Relaxed crystal structures

Mg8B56N (Pmm2), no spin, relaxed in r2SCAN:
{"group": "Pmm2", "cell": {"a": 5.952, "b": 10.592, "c": 8.14}, "sites": [["N", "1a", 0, 0, 0.4542], ["Mg", "2e", 0.2465, 0, 0.2619], ["Mg", "2f", 0.2499, 0.5, 0.7544], ["Mg", "1a", 0, 0, 0.6934], ["Mg", "1b", 0, 0.5, 0.3668], ["Mg", "1d", 0.5, 0.5, 0.1339], ["Mg", "1c", 0.5, 0, 0.8722], ["B", "2g", 0, 0.1671, 0.1717], ["B", "2g", 0, 0.3332, 0.8235], ["B", "2h", 0.5, 0.3354, 0.6762], ["B", "2h", 0.5, 0.1723, 0.3231], ["B", "2g", 0, 0.1286, 0.3867], ["B", "2g", 0, 0.3951, 0.6172], ["B", "2h", 0.5, 0.3904, 0.8851], ["B", "2h", 0.5, 0.1095, 0.1188], ["B", "2g", 0, 0.0855, 0.9738], ["B", "2g", 0, 0.416, 0.0237], ["B", "2h", 0.5, 0.4191, 0.4757], ["B", "2h", 0.5, 0.0874, 0.5221], ["B", "4i", 0.1579, 0.1899, 0.8365], ["B", "4i", 0.1548, 0.3139, 0.1619], ["B", "4i", 0.3454, 0.3192, 0.3356], ["B", "4i", 0.3449, 0.1905, 0.6615], ["B", "4i", 0.2479, 0.1728, 0.0446], ["B", "4i", 0.2473, 0.3279, 0.9554], ["B", "4i", 0.2545, 0.3338, 0.5452], ["B", "4i", 0.2579, 0.1855, 0.454]]}

Mg8B56O (Pmm2), no spin, relaxed in r2SCAN:
{"group": "Pmm2", "cell": {"a": 5.959, "b": 10.588, "c": 8.122}, "sites": [["O", "1a", 0, 0, 0.4576], ["Mg", "2e", 0.2484, 0, 0.2697], ["Mg", "2f", 0.2495, 0.5, 0.7549], ["Mg", "1a", 0, 0, 0.6906], ["Mg", "1b", 0, 0.5, 0.3664], ["Mg", "1d", 0.5, 0.5, 0.1344], ["Mg", "1c", 0.5, 0, 0.8723], ["B", "2g", 0, 0.1653, 0.1718], ["B", "2g", 0, 0.3328, 0.8231], ["B", "2h", 0.5, 0.3354, 0.6762], ["B", "2h", 0.5, 0.174, 0.3217], ["B", "2g", 0, 0.1334, 0.3887], ["B", "2g", 0, 0.3948, 0.6171], ["B", "2h", 0.5, 0.3899, 0.8853], ["B", "2h", 0.5, 0.108, 0.1192], ["B", "2g", 0, 0.085, 0.9736], ["B", "2g", 0, 0.4155, 0.0238], ["B", "2h", 0.5, 0.4192, 0.4757], ["B", "2h", 0.5, 0.0881, 0.5201], ["B", "4i", 0.1579, 0.1892, 0.8361], ["B", "4i", 0.1548, 0.3132, 0.1619], ["B", "4i", 0.3454, 0.3197, 0.3352], ["B", "4i", 0.3449, 0.1904, 0.6604], ["B", "4i", 0.2482, 0.1718, 0.0446], ["B", "4i", 0.2472, 0.3273, 0.9553], ["B", "4i", 0.2552, 0.3343, 0.5451], ["B", "4i", 0.2567, 0.1867, 0.4517]]}

Mg8B56C (Pmm2), no spin, relaxed in r2SCAN:
{"group": "Pmm2", "cell": {"a": 5.95, "b": 10.589, "c": 8.168}, "sites": [["C", "1a", 0, 0, 0.4571], ["Mg", "2e", 0.2426, 0, 0.2512], ["Mg", "2f", 0.2503, 0.5, 0.7518], ["Mg", "1a", 0, 0, 0.7046], ["Mg", "1b", 0, 0.5, 0.3682], ["Mg", "1d", 0.5, 0.5, 0.1329], ["Mg", "1c", 0.5, 0, 0.8726], ["B", "2g", 0, 0.1699, 0.1709], ["B", "2g", 0, 0.3338, 0.8236], ["B", "2h", 0.5, 0.3351, 0.6756], ["B", "2h", 0.5, 0.1714, 0.3241], ["B", "2g", 0, 0.1294, 0.383], ["B", "2g", 0, 0.3942, 0.6172], ["B", "2h", 0.5, 0.3915, 0.884], ["B", "2h", 0.5, 0.1117, 0.1187], ["B", "2g", 0, 0.0867, 0.9753], ["B", "2g", 0, 0.4167, 0.023], ["B", "2h", 0.5, 0.4184, 0.4761], ["B", "2h", 0.5, 0.0866, 0.5223], ["B", "4i", 0.1583, 0.1908, 0.8371], ["B", "4i", 0.1552, 0.3153, 0.1613], ["B", "4i", 0.3449, 0.318, 0.3362], ["B", "4i", 0.3449, 0.1902, 0.6617], ["B", "4i", 0.248, 0.1745, 0.0444], ["B", "4i", 0.2476, 0.329, 0.955], ["B", "4i", 0.2539, 0.3328, 0.5453], ["B", "4i", 0.2573, 0.1831, 0.4548]]}

MgB7 (Imma), relaxed in PBEsol:
{"group": "Imma", "cell": {"a": 5.948, "b": 10.405, "c": 8.073}, "sites": [["Mg", "4c", 0.25, 0.25, 0.25], ["Mg", "4e", 0, 0.25, 0.6372], ["B", "8h", 0, 0.0825, 0.1768], ["B", "8h", 0, 0.1418, 0.3851], ["B", "8h", 0, 0.1661, 0.976], ["B", "16j", 0.1555, 0.0638, 0.8366], ["B", "16j", 0.2468, 0.078, 0.0449]]}
